Relaxed structures: Fm-3m SnTe(100) on F-43m InSb(100)

2 cells of SnTe(100) on 2 of InSb(100), with [010] along [001]; the film is strained by +3.0% and +3.0% in the plane and −0.4% along its normal. The learned potential PET-MAD placed the film on the substrate, for up to three pairs of terminations. DFT then relaxed up to 6 Å on each side of the interface, with the rest of the substrate held and the rest of the film rigid, and the same atoms of each slab alone.

The interface (14 In, 14 Sb, 14 Sn and 14 Te atoms), relaxed in r2SCAN+rVV10:
56
Lattice="4.6157 4.6157 0 -4.6157 4.6157 0 0 0 56" pbc="T T F"
Sb -0.364 2.307 7.156
In -2.288 6.902 7.181
Sb 0.401 6.923 7.158
In -4.61 4.614 8.853
In 0.002 4.613 8.851
Sb -2.303 4.629 10.51
Sb 2.312 4.602 10.507
In -2.308 2.308 12.123
In 2.308 2.308 12.123
Sb 0 2.308 13.755
Sb 0 6.923 13.755
In 0 0 15.387
In 0 4.616 15.387
Sb -2.308 4.616 17.019
Sb 2.308 4.616 17.019
In -2.308 2.308 18.651
In 2.308 2.308 18.651
Sb 0 2.308 20.283
Sb 0 6.923 20.283
In 0 0 21.915
In 0 4.616 21.915
Sb -2.29 4.617 23.535
Sb 2.291 4.617 23.535
In -2.306 2.309 25.176
In -2.304 6.925 25.177
Sb 0.003 1.93 26.811
Sb 0.003 7.31 26.812
In 0.009 4.62 27.572
Te -2.148 4.617 29.843
Te 2.16 4.617 29.84
Sn 0.017 2.001 29.91
Sn 0.012 7.234 29.913
Te 0.018 2.358 33.097
Sn -2.073 4.622 33.095
Sn 2.103 4.626 33.096
Te 0.015 6.888 33.096
Sn 0.019 2.322 36.26
Te -2.289 4.63 36.26
Te 2.327 4.63 36.26
Sn 0.019 6.938 36.26
Te 0.019 2.322 39.416
Sn -2.289 4.63 39.416
Sn 2.327 4.63 39.416
Te 0.019 6.938 39.416
Sn 0.019 2.322 42.572
Te -2.289 4.63 42.572
Te 2.327 4.63 42.572
Sn 0.019 6.938 42.572
Te -0.017 2.184 45.843
Te -0.017 6.8 45.843
Sn -2.289 4.64 45.88
Sn 2.327 4.64 45.88
Sn 0.002 2.469 48.819
Sn 0.002 7.085 48.819
Te -2.317 4.48 48.882
Te 2.298 4.48 48.882

The strained slab of Fm-3m SnTe(100) alone (14 Sn and 14 Te atoms), relaxed in r2SCAN+rVV10:
28
Lattice="4.6157 4.6157 0 -4.6157 4.6157 0 0 0 32" pbc="T T F"
Te -2.252 4.476 6.523
Te 2.472 4.587 6.522
Sn -0.199 2.301 6.62
Sn 0.038 7.155 6.62
Sn 2.262 4.624 9.529
Sn -2.275 4.699 9.531
Te 0.113 2.243 9.587
Te 0.089 6.84 9.587
Sn 0.027 2.318 12.838
Te -2.28 4.626 12.838
Te 2.335 4.626 12.838
Sn 0.027 6.934 12.838
Te 0.027 2.318 15.994
Sn -2.28 4.626 15.994
Sn 2.335 4.626 15.994
Te 0.027 6.934 15.994
Sn 0.027 2.318 19.15
Te -2.28 4.626 19.15
Te 2.335 4.626 19.15
Sn 0.027 6.934 19.15
Te -0.009 2.18 22.421
Te -0.009 6.796 22.421
Sn -2.281 4.636 22.458
Sn 2.335 4.636 22.458
Sn 0.01 2.466 25.397
Sn 0.01 7.081 25.397
Te -2.309 4.476 25.46
Te 2.306 4.476 25.46

The interface (14 In, 14 Sb, 14 Sn and 14 Te atoms), relaxed in r2SCAN+rVV10:
56
Lattice="4.6157 4.6157 0 -4.6157 4.6157 0 0 0 57.6" pbc="T T F"
Sb 0.006 2.305 6.956
In 0.005 0.554 9.064
In 0.006 4.045 9.068
Sb -2.301 4.619 10.592
Sb 2.311 4.62 10.594
In -2.288 6.929 12.253
In 2.287 6.929 12.251
Sb 0 2.308 13.875
Sb 0 6.923 13.875
In 0 0 15.507
In 0 4.616 15.507
Sb -2.308 4.616 17.138
Sb 2.308 4.616 17.138
In -2.308 2.308 18.77
In 2.308 2.308 18.77
Sb 0 2.308 20.402
Sb 0 6.923 20.402
In 0 0 22.034
In 0 4.616 22.034
Sb -2.308 4.616 23.666
Sb 2.308 4.616 23.666
In 2.25 2.29 25.245
In 2.145 6.939 25.354
Sb -0.008 2.464 26.914
Sb -0.177 7.011 27.003
In 0.665 4.734 28.435
Sb -3.136 5.459 28.755
In 3.477 4.415 28.88
Te -0.631 4.103 31.011
Sn 1.142 1.787 31.5
Sn 1.214 6.241 31.797
Te -1.055 8.165 31.794
Te 1.146 5.832 34.817
Sn 3.529 3.767 34.882
Te 1.181 1.19 34.986
Sn -1.214 3.8 34.997
Sn 1.17 1.244 38.042
Te -1.138 3.552 38.042
Te 3.478 3.552 38.042
Sn 1.17 5.86 38.042
Te 1.17 1.244 41.198
Sn -1.138 3.552 41.198
Sn 3.478 3.552 41.198
Te 1.17 5.86 41.198
Sn 1.17 1.244 44.354
Te -1.138 3.552 44.354
Te 3.478 3.552 44.354
Sn 1.17 5.86 44.354
Te -3.482 5.722 47.624
Te 1.133 5.722 47.624
Sn -1.138 3.562 47.662
Sn 3.478 3.562 47.662
Sn 1.153 1.391 50.601
Sn 1.153 6.007 50.601
Te -1.167 3.402 50.663
Te -1.167 8.018 50.663
